Relaxed surfaces of AsV3W13Sn (P4mm)

Miller indices refer to the conventional cell with roughly a = 3.2 Å, c = 28.0 Å. A slab's termination, or an adsorbate's site, needn't be the most stable one. Unless it was free, the lattice is the bulk crystal's, which may come from another functional.

A (201) slab (8 As, 8 Sn, 24 V and 104 W atoms, net moment 5.4 μB), relaxed in r2SCAN with the first 53 atoms held:
144
Lattice="3.1938 0 0 0 55.2292 0 0 0 27.4031" pbc="T T F"
W 0 8.811 11.42
W 1.597 38.039 11.513
W 0 11.899 11.599
Sn 1.597 41.26 11.7
V 0 15.341 11.798
W 1.597 44.358 11.879
W 0 18.328 11.971
W 1.597 47.508 12.062
W 0 21.461 12.153
W 1.597 50.644 12.244
W 0 24.585 12.334
V 1.597 53.663 12.418
As 0 27.339 12.493
V 1.597 1.017 12.568
W 1.597 4.038 12.743
W 0 30.09 12.653
W 0 33.21 12.833
W 1.597 7.183 12.925
W 0 36.333 13.014
W 1.597 10.332 13.108
W 0 39.421 13.193
Sn 1.597 13.553 13.294
V 0 42.864 13.392
W 1.597 16.651 13.474
W 0 45.85 13.565
W 1.597 19.801 13.656
W 0 48.983 13.747
W 1.597 22.937 13.838
W 0 52.107 13.928
V 1.597 25.956 14.013
As 0 54.861 14.087
W 0 2.384 14.247
V 1.597 28.539 14.162
W 1.597 31.56 14.337
W 0 5.503 14.427
W 1.597 34.705 14.519
W 0 8.626 14.608
W 1.597 37.854 14.702
W 0 11.714 14.787
Sn 1.597 41.075 14.888
V 0 15.157 14.987
W 1.597 44.173 15.068
W 0 18.143 15.16
W 0 21.276 15.341
W 1.597 47.323 15.25
W 1.597 50.459 15.432
W 0 24.4 15.522
V 1.597 53.478 15.607
As 0 27.154 15.682
V 1.597 0.832 15.757
W 0 29.906 15.841
W 1.597 3.853 15.932
W 0 33.025 16.022
W 0 49.3 7.621
As 0 55.211 7.551
W 1.597 23.194 7.708
V 1.597 26.131 7.663
V 1.597 29.102 7.814
W 0 52.533 7.753
W 0 2.638 8.052
Sn 1.597 41.458 8.111
W 1.597 31.953 8.171
W 0 5.822 8.27
W 0 9.11 8.317
W 0 11.636 8.337
W 1.597 35.144 8.343
V 0 15.75 8.528
W 1.597 38.32 8.486
W 1.597 44.418 8.895
W 1.597 47.699 8.906
W 0 18.529 8.977
W 0 21.619 8.984
As 0 27.545 9.112
W 1.597 50.809 9.056
V 1.597 53.798 9.144
W 0 24.691 9.16
V 1.597 1.241 9.279
W 0 30.357 9.482
W 1.597 4.219 9.556
W 0 33.45 9.64
W 1.597 7.346 9.705
Sn 1.597 13.679 9.804
W 0 36.555 9.808
W 0 39.643 9.9
W 1.597 10.465 9.975
V 0 42.997 10.094
W 1.597 16.854 10.285
W 0 46.011 10.365
W 1.597 19.978 10.471
W 0 49.158 10.588
W 1.597 23.097 10.695
V 1.597 26.152 10.774
W 0 52.284 10.778
V 1.597 28.708 10.889
As 0 55.046 10.856
W 0 2.558 11.091
W 1.597 31.758 11.199
W 0 5.685 11.279
W 1.597 34.909 11.378
W 1.597 7.017 16.066
W 0 36.129 16.163
W 1.597 10.169 16.282
Sn 1.597 13.38 16.54
W 0 39.296 16.455
W 1.597 16.452 16.629
V 0 42.609 16.634
W 0 45.667 16.705
W 1.597 19.604 16.816
W 0 48.792 16.941
W 1.597 22.735 17.045
W 0 51.883 17.138
V 1.597 25.712 17.295
W 0 2.239 17.448
As 0 54.666 17.388
V 1.597 28.384 17.454
W 0 5.352 17.638
W 1.597 31.374 17.554
W 1.597 34.495 17.739
W 0 8.471 17.807
W 1.597 37.619 17.808
W 0 11.548 18.1
W 1.597 44.019 18.213
V 0 14.895 18.282
W 0 17.917 18.336
W 1.597 47.13 18.416
W 1.597 50.259 18.429
W 0 21.046 18.501
W 0 24.287 18.533
Sn 1.597 40.84 18.456
V 1.597 53.221 18.833
W 1.597 3.678 18.918
W 0 29.609 18.853
V 1.597 0.697 18.967
As 0 26.941 19.029
W 0 32.84 19.014
W 1.597 6.891 19.1
W 1.597 10.047 19.329
W 0 36.078 19.311
W 1.597 16.161 19.621
W 0 38.583 19.575
W 0 45.541 19.703
W 1.597 19.433 19.773
V 0 42.856 19.895
Sn 1.597 13.151 20.1

A (201) slab (8 As, 8 Sn, 24 V and 104 W atoms, net moment 0.7 μB), relaxed in r2SCAN with the first 52 atoms held:
144
Lattice="3.1938 0 0 0 55.2292 0 0 0 27.3927" pbc="T T F"
V 1.597 28.539 11.427
W 0 2.384 11.511
W 1.597 31.56 11.602
W 0 5.503 11.692
W 1.597 34.705 11.784
W 0 8.626 11.873
W 1.597 37.854 11.966
W 0 11.714 12.052
Sn 1.597 41.075 12.153
V 0 15.157 12.251
W 1.597 44.173 12.332
W 0 18.143 12.424
W 1.597 47.323 12.515
W 0 21.276 12.605
W 1.597 50.459 12.696
W 0 24.4 12.786
As 0 27.154 12.946
V 1.597 53.478 12.871
V 1.597 0.832 13.021
W 0 29.906 13.105
W 1.597 3.853 13.196
W 0 33.025 13.286
W 1.597 6.998 13.378
W 0 36.149 13.467
W 1.597 10.147 13.56
W 0 39.237 13.646
Sn 1.597 13.368 13.747
V 0 42.679 13.845
W 1.597 16.466 13.926
W 0 45.665 14.018
W 1.597 19.616 14.109
W 0 48.799 14.2
W 1.597 22.752 14.29
W 0 51.923 14.381
V 1.597 25.771 14.465
As 0 54.677 14.54
V 1.597 28.355 14.615
W 0 2.199 14.7
W 1.597 31.376 14.79
W 0 5.318 14.88
W 1.597 34.521 14.972
W 0 8.442 15.061
W 0 11.53 15.24
W 1.597 37.669 15.155
Sn 1.597 40.891 15.341
V 0 14.972 15.439
W 1.597 43.989 15.521
W 0 17.958 15.612
W 1.597 47.139 15.703
W 0 21.092 15.794
W 1.597 50.274 15.885
W 0 24.216 15.975
Sn 1.597 13.65 7.132
V 0 43.346 7.428
W 1.597 16.628 7.765
W 0 45.971 7.853
W 1.597 19.874 7.958
W 0 49.215 8.046
As 0 55.059 7.992
W 1.597 23.08 8.126
V 1.597 25.956 8.098
W 0 52.376 8.197
V 1.597 28.893 8.266
W 0 2.474 8.484
Sn 1.597 41.215 8.545
W 1.597 31.722 8.59
W 0 5.661 8.695
W 0 9.019 8.795
W 0 11.713 8.806
W 1.597 34.968 8.773
W 1.597 38.062 8.943
V 0 15.299 9.001
W 0 18.278 9.245
W 1.597 44.359 9.204
W 1.597 47.517 9.321
W 0 21.404 9.414
W 1.597 50.64 9.513
W 0 24.506 9.606
As 0 27.347 9.588
V 1.597 53.63 9.579
V 1.597 1.076 9.719
W 0 30.142 9.932
W 1.597 4.055 9.984
W 1.597 7.195 10.135
W 0 33.24 10.053
W 0 36.35 10.269
W 0 39.448 10.302
W 1.597 10.323 10.393
Sn 1.597 13.508 10.483
V 0 42.772 10.581
W 1.597 16.623 10.775
W 0 45.836 10.883
W 1.597 19.77 10.971
W 0 48.993 11.058
W 1.597 22.918 11.153
V 1.597 25.987 11.207
W 0 52.119 11.226
As 0 54.871 11.307
V 1.597 53.316 16.137
As 0 26.962 16.179
V 1.597 0.614 16.278
W 1.597 3.664 16.332
W 0 29.717 16.259
W 0 32.839 16.433
W 1.597 6.808 16.496
W 0 35.952 16.613
W 1.597 9.959 16.741
W 0 39.128 16.897
W 1.597 16.292 17.091
Sn 1.597 13.205 17.169
V 0 42.428 17.178
W 0 45.448 17.208
W 1.597 19.436 17.338
W 0 48.575 17.426
W 1.597 22.56 17.501
W 0 51.678 17.57
V 1.597 25.536 17.766
W 0 2.065 17.884
V 1.597 28.209 17.903
As 0 54.472 17.924
W 1.597 31.195 17.977
W 0 5.141 18.052
W 0 8.214 18.239
W 1.597 34.319 18.176
W 1.597 37.456 18.252
W 1.597 43.685 18.506
W 0 11.199 18.558
W 0 17.723 18.628
W 1.597 46.875 18.688
V 0 15.071 18.768
W 0 20.975 18.801
Sn 1.597 40.689 18.947
W 1.597 50.107 18.903
W 0 24.138 19.003
V 1.597 52.913 19.243
W 0 29.455 19.29
V 1.597 0.628 19.403
W 1.597 3.516 19.373
W 0 32.647 19.437
W 1.597 6.599 19.548
As 0 26.785 19.495
W 0 35.909 19.738
W 1.597 9.704 19.773
W 0 38.432 20.008

A (100) slab (8 As, 8 Sn, 24 V and 104 W atoms), relaxed in r2SCAN with the first 72 atoms held:
144
Lattice="3.1938 0 0 0 55.1368 0 0 0 25.9184" pbc="T T F"
As 0 0.002 10.564
W 0 2.758 10.564
W 0 5.882 10.564
W 0 9.011 10.564
W 0 12.104 10.564
V 0 15.552 10.564
W 0 18.543 10.564
W 0 21.682 10.564
W 0 24.811 10.564
As 0 27.57 10.564
W 0 30.326 10.564
W 0 33.45 10.564
W 0 36.579 10.564
W 0 39.672 10.564
V 0 43.12 10.564
W 0 46.112 10.564
W 0 49.251 10.564
W 0 52.38 10.564
V 1.597 1.296 12.161
W 1.597 4.322 12.161
W 1.597 7.473 12.161
W 1.597 10.627 12.161
Sn 1.597 13.853 12.161
W 1.597 16.957 12.161
W 1.597 20.112 12.161
W 1.597 23.253 12.161
V 1.597 26.277 12.161
V 1.597 28.865 12.161
W 1.597 31.891 12.161
W 1.597 35.041 12.161
W 1.597 38.195 12.161
Sn 1.597 41.422 12.161
W 1.597 44.525 12.161
W 1.597 47.68 12.161
W 1.597 50.821 12.161
V 1.597 53.845 12.161
As 0 0.002 13.758
W 0 2.758 13.758
W 0 5.882 13.758
W 0 9.011 13.758
W 0 12.104 13.758
V 0 15.552 13.758
W 0 18.543 13.758
W 0 21.682 13.758
W 0 24.811 13.758
As 0 27.57 13.758
W 0 30.326 13.758
W 0 33.45 13.758
W 0 36.579 13.758
W 0 39.672 13.758
V 0 43.12 13.758
W 0 46.112 13.758
W 0 49.251 13.758
W 0 52.38 13.758
V 1.597 1.296 15.355
W 1.597 4.322 15.355
W 1.597 7.473 15.355
W 1.597 10.627 15.355
Sn 1.597 13.853 15.355
W 1.597 16.957 15.355
W 1.597 20.112 15.355
W 1.597 23.253 15.355
V 1.597 26.277 15.355
V 1.597 28.865 15.355
W 1.597 31.891 15.355
W 1.597 35.041 15.355
W 1.597 38.195 15.355
Sn 1.597 41.422 15.355
W 1.597 44.525 15.355
W 1.597 47.68 15.355
W 1.597 50.821 15.355
V 1.597 53.845 15.355
As 0 0.004 7.202
As 0 27.572 7.202
W 0 11.668 7.332
V 0 15.875 7.273
W 0 39.236 7.332
V 0 43.443 7.273
W 0 9.145 7.442
W 0 36.713 7.442
W 0 2.652 7.541
W 0 18.482 7.531
W 0 24.915 7.542
W 0 30.22 7.541
W 0 46.051 7.531
W 0 52.484 7.542
W 0 5.868 7.565
W 0 21.732 7.558
W 0 33.437 7.565
W 0 49.3 7.558
Sn 1.597 13.809 8.653
Sn 1.597 41.378 8.653
V 1.597 1.338 8.865
W 1.597 4.328 8.942
W 1.597 7.458 8.924
W 1.597 20.121 8.927
W 1.597 23.248 8.946
V 1.597 26.237 8.866
V 1.597 28.906 8.865
W 1.597 31.896 8.942
W 1.597 35.026 8.924
W 1.597 47.69 8.927
W 1.597 50.816 8.946
V 1.597 53.806 8.866
W 1.597 10.584 9.029
W 1.597 16.971 9.003
W 1.597 38.153 9.029
W 1.597 44.539 9.003
W 0 2.803 16.94
W 0 24.765 16.937
W 0 30.371 16.94
W 0 52.334 16.937
W 0 5.912 16.995
W 0 9.038 16.981
W 0 18.502 16.963
W 0 21.651 16.99
W 0 33.48 16.995
W 0 36.607 16.981
W 0 46.071 16.963
W 0 49.22 16.99
W 0 12.132 17.059
V 0 15.475 17.056
As 0 27.562 17.092
W 0 39.701 17.059
V 0 43.043 17.056
As 0 55.131 17.092
W 1.597 16.781 18.343
W 1.597 20.043 18.344
W 1.597 44.349 18.343
W 1.597 47.611 18.344
W 1.597 4.299 18.366
W 1.597 7.548 18.372
W 1.597 10.724 18.393
W 1.597 23.293 18.377
W 1.597 31.868 18.366
W 1.597 35.116 18.372
W 1.597 38.293 18.393
W 1.597 50.861 18.377
V 1.597 1.437 18.522
V 1.597 26.104 18.527
V 1.597 29.005 18.522
V 1.597 53.672 18.527
Sn 1.597 13.824 18.963
Sn 1.597 41.392 18.963

A (106) slab (8 As, 8 Sn, 24 V and 104 W atoms), relaxed in r2SCAN with the first 56 atoms held:
144
Lattice="3.1938 0 0 0 67.1486 0 0 0 25.0351" pbc="T T F"
W 0 28.741 10.527
W 0 62.315 10.527
V 1.597 3.799 10.693
V 1.597 37.373 10.693
W 1.597 15.106 10.773
W 1.597 48.68 10.773
W 1.597 26.54 10.942
W 1.597 60.114 10.942
W 0 12.868 11.162
W 0 46.442 11.162
As 0 1.824 11.265
As 0 35.398 11.265
W 0 24.341 11.358
W 0 57.915 11.358
W 1.597 10.693 11.596
W 1.597 44.267 11.596
W 1.597 22.126 11.764
V 1.597 33.425 11.838
W 1.597 55.701 11.764
V 1.597 67 11.838
W 0 8.476 11.999
W 0 42.05 11.999
V 0 20.062 12.273
W 0 31.31 12.313
V 0 53.636 12.273
W 0 64.885 12.313
W 1.597 6.283 12.42
W 1.597 39.858 12.42
Sn 1.597 17.755 12.615
Sn 1.597 51.33 12.615
W 1.597 29.119 12.735
W 1.597 62.693 12.735
W 0 4.087 12.838
W 0 37.661 12.838
W 0 15.407 12.928
W 0 48.982 12.928
W 0 26.918 13.15
W 0 60.492 13.15
V 1.597 1.976 13.315
V 1.597 35.55 13.315
W 1.597 13.283 13.396
W 1.597 46.857 13.396
W 1.597 24.717 13.565
W 1.597 58.292 13.565
W 0 11.045 13.785
W 0 44.619 13.785
As 0 0.001 13.888
As 0 33.576 13.888
W 0 22.518 13.981
W 0 56.092 13.981
W 1.597 8.87 14.218
W 1.597 42.444 14.218
W 1.597 20.303 14.386
W 1.597 53.878 14.386
V 1.597 31.602 14.461
V 1.597 65.177 14.461
Sn 1.597 21.373 7.28
Sn 1.597 54.947 7.28
W 0 18.925 7.711
W 1.597 32.591 7.714
W 0 52.499 7.711
W 1.597 66.165 7.714
W 0 7.637 7.809
W 0 41.212 7.809
W 0 30.535 8.004
W 0 64.11 8.004
V 1.597 5.764 8.101
V 1.597 39.338 8.101
W 1.597 16.932 8.22
W 1.597 50.507 8.22
W 1.597 28.361 8.411
W 1.597 61.936 8.411
As 0 3.735 8.522
As 0 37.309 8.522
W 0 14.68 8.612
W 0 48.254 8.612
W 0 26.125 8.843
W 0 59.699 8.843
V 1.597 1.746 9.144
W 1.597 12.534 9.064
W 1.597 23.961 9.143
V 1.597 35.32 9.144
W 1.597 46.109 9.064
W 1.597 57.535 9.143
W 0 10.318 9.406
W 0 43.892 9.406
V 0 21.96 9.617
V 0 55.535 9.617
W 0 33.13 9.668
W 0 66.704 9.668
W 1.597 8.141 9.82
W 1.597 41.715 9.82
Sn 1.597 19.652 9.951
Sn 1.597 53.226 9.951
W 0 5.904 10.229
W 1.597 30.918 10.157
W 0 39.478 10.229
W 1.597 64.492 10.157
W 0 17.265 10.302
W 0 50.839 10.302
W 0 6.673 14.61
W 0 40.247 14.61
V 0 18.2 14.942
W 0 29.497 14.923
V 0 51.774 14.942
W 0 63.071 14.923
W 1.597 4.49 14.993
W 1.597 38.065 14.993
W 1.597 27.268 15.333
W 1.597 60.842 15.333
Sn 1.597 15.822 15.438
Sn 1.597 49.397 15.438
W 0 2.273 15.48
W 0 35.848 15.48
W 0 13.451 15.553
W 0 47.025 15.553
W 0 25.089 15.737
W 0 58.663 15.737
V 1.597 0.081 16.005
W 1.597 11.408 15.959
V 1.597 33.655 16.005
W 1.597 44.983 15.959
W 1.597 22.897 16.093
W 1.597 56.471 16.093
W 0 9.237 16.337
W 0 42.811 16.337
W 0 20.77 16.528
W 0 54.344 16.528
As 0 31.671 16.635
As 0 65.246 16.635
W 1.597 7.04 16.733
W 1.597 40.614 16.733
W 1.597 18.632 16.863
W 1.597 52.207 16.863
V 1.597 29.646 17.05
V 1.597 63.22 17.05
W 0 4.861 17.148
W 0 38.435 17.148
W 0 27.771 17.345
W 0 61.345 17.345
W 1.597 2.818 17.436
W 1.597 36.392 17.436
V 0 16.669 17.638
V 0 50.243 17.638
